Relaxed structures from a DFT study of Mg at the Σ3 (112)[1-10] symmetric tilt grain boundary in fcc Rh

They can include metastable forms and reference structures, such as a clean host or a free molecule. Learned potentials proposed many of the starting structures, and made any amorphous part.

A slab (1 Mg and 128 Rh atoms), relaxed in r2SCAN with the first 24 atoms held:
129
Lattice="5.3749 6.5829 0 -5.3749 6.5829 0 0 0 36.99" pbc="T T F"
Rh -4.706 7.118 16.522
Rh -2.018 7.118 16.522
Rh 0.669 7.118 16.522
Rh 3.356 7.118 16.522
Rh -0.675 2.756 17.149
Rh 2.013 2.756 17.149
Rh -0.675 9.339 17.149
Rh 2.013 9.339 17.149
Rh -2.019 4.884 17.958
Rh 0.669 4.884 17.958
Rh 3.357 4.884 17.958
Rh 0.669 11.467 17.958
Rh 0.669 1.593 19.028
Rh -2.018 8.175 19.028
Rh 0.669 8.175 19.028
Rh 3.356 8.175 19.028
Rh -3.362 6.047 19.837
Rh -0.675 6.047 19.837
Rh 2.013 6.048 19.837
Rh 4.7 6.047 19.837
Rh -2.019 3.826 20.464
Rh 0.669 3.826 20.464
Rh -2.018 10.409 20.464
Rh 0.669 10.409 20.464
Rh -3.364 5.013 6.498
Rh -0.677 5.013 6.497
Rh 2.01 5.013 6.497
Rh -0.677 11.595 6.498
Rh -4.71 7.154 7.216
Rh -2.022 7.154 7.216
Rh 0.665 7.154 7.216
Rh 3.353 7.154 7.216
Rh -0.678 2.745 7.861
Rh 2.01 2.745 7.862
Rh -0.678 9.328 7.861
Rh 2.01 9.328 7.861
Rh -2.021 4.949 8.715
Rh 0.666 4.949 8.715
Rh 3.354 4.949 8.715
Rh 0.666 11.532 8.715
Rh -3.365 7.171 9.51
Rh -0.678 7.171 9.51
Rh 2.01 7.171 9.51
Rh 4.697 7.171 9.51
Rh -2.02 2.769 10.221
Rh 0.667 2.769 10.221
Rh -2.02 9.352 10.221
Rh 0.667 9.352 10.221
Rh -3.364 4.95 11.013
Rh -0.676 4.95 11.013
Rh 2.011 4.95 11.013
Rh -0.676 11.533 11.013
Rh -4.707 7.141 11.809
Rh -2.02 7.141 11.809
Rh 0.667 7.141 11.809
Rh 3.355 7.141 11.809
Rh -0.676 2.763 12.543
Rh 2.012 2.763 12.543
Rh -0.676 9.346 12.543
Rh 2.012 9.346 12.543
Rh -2.02 4.958 13.349
Rh 0.668 4.958 13.349
Rh 3.355 4.958 13.349
Rh 0.668 11.541 13.349
Rh -3.363 7.144 14.15
Rh -0.676 7.144 14.15
Rh 2.012 7.144 14.15
Rh 4.699 7.144 14.15
Rh -2.019 2.745 14.849
Rh 0.668 2.745 14.849
Rh -2.019 9.328 14.849
Rh 0.668 9.328 14.849
Rh -3.363 4.952 15.679
Rh -0.675 4.953 15.679
Rh 2.012 4.952 15.679
Rh -0.675 11.535 15.679
Rh -0.674 1.66 21.307
Rh -3.363 8.243 21.307
Rh -0.675 8.243 21.308
Rh 2.013 8.244 21.309
Rh -4.706 6.033 22.133
Rh -2.017 6.035 22.135
Rh 0.669 6.034 22.136
Rh 3.355 6.035 22.135
Rh -0.674 3.85 22.839
Rh 2.012 3.85 22.839
Rh -0.676 10.432 22.841
Rh 2.013 10.433 22.841
Rh 0.669 1.665 23.642
Rh -2.019 8.246 23.638
Rh 0.669 8.246 23.639
Rh 3.357 8.246 23.638
Rh -3.365 6.05 24.436
Rh 4.704 6.05 24.436
Rh -0.677 6.052 24.439
Rh 2.015 6.052 24.438
Rh -2.021 3.845 25.178
Rh 0.669 3.85 25.185
Rh -2.017 10.428 25.178
Rh 0.669 10.429 25.183
Rh -0.673 1.653 25.966
Rh -3.363 8.236 25.966
Rh -0.674 8.236 25.978
Rh 2.013 8.236 25.978
Rh -4.706 6.048 26.763
Rh -2.025 6.055 26.751
Rh 0.669 6.056 26.758
Rh 3.363 6.055 26.751
Rh -0.673 3.876 27.488
Rh 2.009 3.876 27.488
Rh -0.681 10.455 27.491
Rh 2.017 10.455 27.491
Rh 0.668 1.645 28.265
Rh -2.026 8.237 28.276
Rh 0.668 8.234 28.283
Rh 3.362 8.237 28.275
Rh -3.369 6.037 29.123
Rh -0.703 6.041 29.1
Rh 2.039 6.042 29.099
Rh 4.705 6.036 29.124
Rh 0.667 3.841 29.814
Rh -2.015 3.867 29.787
Rh -2.026 10.449 29.788
Rh 0.667 10.439 29.786
Rh -0.681 1.708 30.5
Rh -3.358 8.291 30.499
Rh -0.676 8.302 30.504
Rh 2.013 8.302 30.504
Mg 0.669 6.069 31.369

A slab (1 Mg and 127 Rh atoms), relaxed in r2SCAN with the first 24 atoms held:
128
Lattice="5.3749 6.5829 0 -5.3749 6.5829 0 0 0 36.99" pbc="T T F"
Rh -4.706 7.118 16.522
Rh -2.018 7.118 16.522
Rh 0.669 7.118 16.522
Rh 3.356 7.118 16.522
Rh -0.675 2.756 17.149
Rh 2.013 2.756 17.149
Rh -0.675 9.339 17.149
Rh 2.013 9.339 17.149
Rh -2.019 4.884 17.958
Rh 0.669 4.884 17.958
Rh 3.357 4.884 17.958
Rh 0.669 11.467 17.958
Rh 0.669 1.593 19.028
Rh -2.018 8.175 19.028
Rh 0.669 8.175 19.028
Rh 3.356 8.175 19.028
Rh -3.362 6.047 19.837
Rh -0.675 6.047 19.837
Rh 2.013 6.048 19.837
Rh 4.7 6.047 19.837
Rh -2.019 3.826 20.464
Rh 0.669 3.826 20.464
Rh -2.018 10.409 20.464
Rh 0.669 10.409 20.464
Rh -3.363 5.002 6.496
Rh -0.675 5.002 6.496
Rh 2.012 5.002 6.496
Rh -0.675 11.585 6.496
Rh -4.708 7.144 7.214
Rh -2.021 7.144 7.214
Rh 0.667 7.144 7.214
Rh 3.354 7.144 7.214
Rh -0.676 2.735 7.859
Rh 2.012 2.735 7.859
Rh -0.676 9.318 7.859
Rh 2.012 9.318 7.859
Rh -2.019 4.939 8.713
Rh 0.668 4.939 8.713
Rh 3.356 4.939 8.713
Rh 0.668 11.522 8.713
Rh -3.363 7.162 9.508
Rh -0.676 7.162 9.508
Rh 2.011 7.162 9.508
Rh 4.699 7.162 9.508
Rh -2.019 2.761 10.22
Rh 0.669 2.761 10.22
Rh -2.019 9.343 10.22
Rh 0.669 9.343 10.22
Rh -3.362 4.942 11.011
Rh -0.675 4.942 11.011
Rh 2.013 4.942 11.011
Rh -0.675 11.525 11.011
Rh -4.706 7.134 11.807
Rh -2.019 7.134 11.807
Rh 0.669 7.134 11.807
Rh 3.356 7.134 11.807
Rh -0.675 2.757 12.543
Rh 2.013 2.757 12.543
Rh -0.674 9.34 12.543
Rh 2.013 9.34 12.542
Rh -2.019 4.953 13.348
Rh 0.669 4.953 13.348
Rh 3.356 4.953 13.348
Rh 0.669 11.536 13.348
Rh -3.362 7.14 14.148
Rh -0.675 7.14 14.148
Rh 2.013 7.14 14.148
Rh 4.7 7.14 14.148
Rh -2.018 2.742 14.849
Rh 0.669 2.742 14.848
Rh -2.018 9.324 14.848
Rh 0.669 9.325 14.848
Rh -3.362 4.951 15.678
Rh -0.674 4.951 15.678
Rh 2.013 4.951 15.678
Rh -0.675 11.534 15.678
Rh -0.675 1.66 21.309
Rh -3.361 8.242 21.307
Rh -0.676 8.242 21.307
Rh 2.012 8.243 21.309
Rh -4.706 6.031 22.131
Rh -2.019 6.031 22.133
Rh 0.669 6.031 22.131
Rh 3.356 6.029 22.135
Rh -0.673 3.847 22.846
Rh 2.014 3.844 22.837
Rh -0.677 10.427 22.838
Rh 2.01 10.43 22.846
Rh 0.669 1.655 23.634
Rh -2.019 8.244 23.643
Rh 0.668 8.239 23.635
Rh 3.356 8.239 23.642
Rh -3.361 6.049 24.437
Rh -0.676 6.049 24.436
Rh 2.012 6.042 24.439
Rh 4.7 6.042 24.439
Rh -2.019 3.847 25.185
Rh 0.666 3.84 25.166
Rh -2.019 10.427 25.193
Rh 0.67 10.423 25.166
Rh -0.672 1.65 25.972
Rh -3.358 8.235 25.973
Rh -0.681 8.234 25.973
Rh 2.009 8.232 25.972
Rh -4.704 6.044 26.753
Rh -2.019 6.041 26.762
Rh 0.665 6.044 26.754
Rh 3.356 6.041 26.769
Rh -0.67 3.867 27.468
Rh 2.027 3.86 27.522
Rh -0.692 10.442 27.522
Rh 2.004 10.45 27.468
Rh 0.687 1.651 28.271
Rh 0.648 8.234 28.271
Rh 3.354 8.234 28.27
Rh -2.02 8.253 28.29
Rh -3.371 6.008 29.112
Rh -0.669 6.008 29.112
Rh 2.001 6.054 29.069
Rh 4.709 6.055 29.07
Rh -2.021 3.847 29.783
Rh 0.629 3.818 29.772
Rh 0.703 10.401 29.772
Mg -2.021 10.571 30.15
Rh -0.682 1.69 30.5
Rh -3.349 8.261 30.497
Rh -0.692 8.26 30.497
Rh 2.016 8.274 30.5

A slab (1 Mg and 127 Rh atoms), relaxed in r2SCAN with the first 24 atoms held:
128
Lattice="5.3749 6.5829 0 -5.3749 6.5829 0 0 0 36.99" pbc="T T F"
Rh -4.706 7.118 16.522
Rh -2.018 7.118 16.522
Rh 0.669 7.118 16.522
Rh 3.356 7.118 16.522
Rh -0.675 2.756 17.149
Rh 2.013 2.756 17.149
Rh -0.675 9.339 17.149
Rh 2.013 9.339 17.149
Rh -2.019 4.884 17.958
Rh 0.669 4.884 17.958
Rh 3.357 4.884 17.958
Rh 0.669 11.467 17.958
Rh 0.669 1.593 19.028
Rh -2.018 8.175 19.028
Rh 0.669 8.175 19.028
Rh 3.356 8.175 19.028
Rh -3.362 6.047 19.837
Rh -0.675 6.047 19.837
Rh 2.013 6.048 19.837
Rh 4.7 6.047 19.837
Rh -2.019 3.826 20.464
Rh 0.669 3.826 20.464
Rh -2.018 10.409 20.464
Rh 0.669 10.409 20.464
Rh -3.363 5.006 6.497
Rh -0.675 5.006 6.497
Rh 2.012 5.006 6.497
Rh -0.676 11.589 6.497
Rh -4.708 7.148 7.215
Rh -2.021 7.148 7.215
Rh 0.667 7.148 7.215
Rh 3.354 7.148 7.215
Rh -0.676 2.739 7.86
Rh 2.011 2.739 7.86
Rh -0.676 9.321 7.86
Rh 2.011 9.322 7.86
Rh -2.019 4.943 8.713
Rh 0.668 4.943 8.713
Rh 3.355 4.943 8.713
Rh 0.668 11.526 8.713
Rh -3.364 7.166 9.509
Rh -0.676 7.165 9.509
Rh 2.011 7.166 9.509
Rh 4.699 7.166 9.509
Rh -2.019 2.764 10.22
Rh 0.669 2.764 10.22
Rh -2.019 9.347 10.22
Rh 0.669 9.347 10.22
Rh -3.362 4.945 11.012
Rh -0.675 4.945 11.012
Rh 2.013 4.945 11.012
Rh -0.675 11.528 11.012
Rh -4.706 7.136 11.808
Rh -2.019 7.137 11.808
Rh 0.669 7.137 11.808
Rh 3.356 7.136 11.808
Rh -0.675 2.759 12.543
Rh 2.013 2.759 12.543
Rh -0.675 9.342 12.543
Rh 2.013 9.342 12.543
Rh -2.019 4.955 13.348
Rh 0.669 4.955 13.348
Rh 3.356 4.955 13.348
Rh 0.669 11.538 13.348
Rh -3.362 7.142 14.149
Rh -0.675 7.142 14.149
Rh 2.013 7.142 14.149
Rh 4.7 7.141 14.149
Rh -2.019 2.743 14.849
Rh 0.669 2.743 14.849
Rh -2.019 9.326 14.848
Rh 0.669 9.326 14.848
Rh -3.362 4.952 15.678
Rh -0.675 4.952 15.678
Rh 2.012 4.951 15.678
Rh -0.675 11.534 15.678
Rh -0.675 1.655 21.308
Rh -3.363 8.242 21.306
Rh -0.675 8.24 21.308
Rh 2.013 8.242 21.306
Rh -4.709 6.031 22.135
Rh -2.021 6.033 22.14
Rh 0.671 6.033 22.14
Rh 3.358 6.031 22.136
Rh -0.675 3.843 22.837
Rh 2.013 3.844 22.837
Rh -0.675 10.432 22.842
Rh 2.011 10.427 22.837
Rh 0.668 1.657 23.639
Rh -2.018 8.245 23.639
Rh 0.667 8.245 23.639
Rh 3.356 8.24 23.639
Rh -3.359 6.047 24.428
Rh 2.008 6.047 24.428
Rh -0.675 6.051 24.442
Rh 4.7 6.047 24.452
Rh -2.02 3.84 25.177
Rh 0.669 3.84 25.177
Rh -2.018 10.428 25.179
Rh 0.666 10.428 25.179
Rh -0.675 1.641 25.992
Rh -3.367 8.23 25.975
Rh -0.675 8.227 25.977
Rh 2.016 8.23 25.975
Rh -2.025 6.049 26.75
Rh 0.674 6.049 26.75
Rh 3.368 6.05 26.785
Rh -4.719 6.05 26.784
Rh -0.677 3.873 27.47
Rh 2.03 3.877 27.475
Rh -0.677 10.463 27.494
Rh 1.991 10.461 27.474
Rh 0.661 1.648 28.285
Rh -2.025 8.216 28.267
Rh 0.674 8.215 28.267
Rh 3.361 8.232 28.285
Rh -3.336 6.012 29.098
Rh -0.677 6.022 29.129
Rh 1.982 6.011 29.099
Mg 4.698 6.075 29.42
Rh -2.04 3.873 29.759
Rh 0.685 3.872 29.76
Rh -2.048 10.362 29.784
Rh 0.694 10.363 29.782
Rh -3.411 8.25 30.496
Rh 2.057 8.25 30.495
Rh -0.676 8.272 30.486
Rh -0.677 1.853 30.572
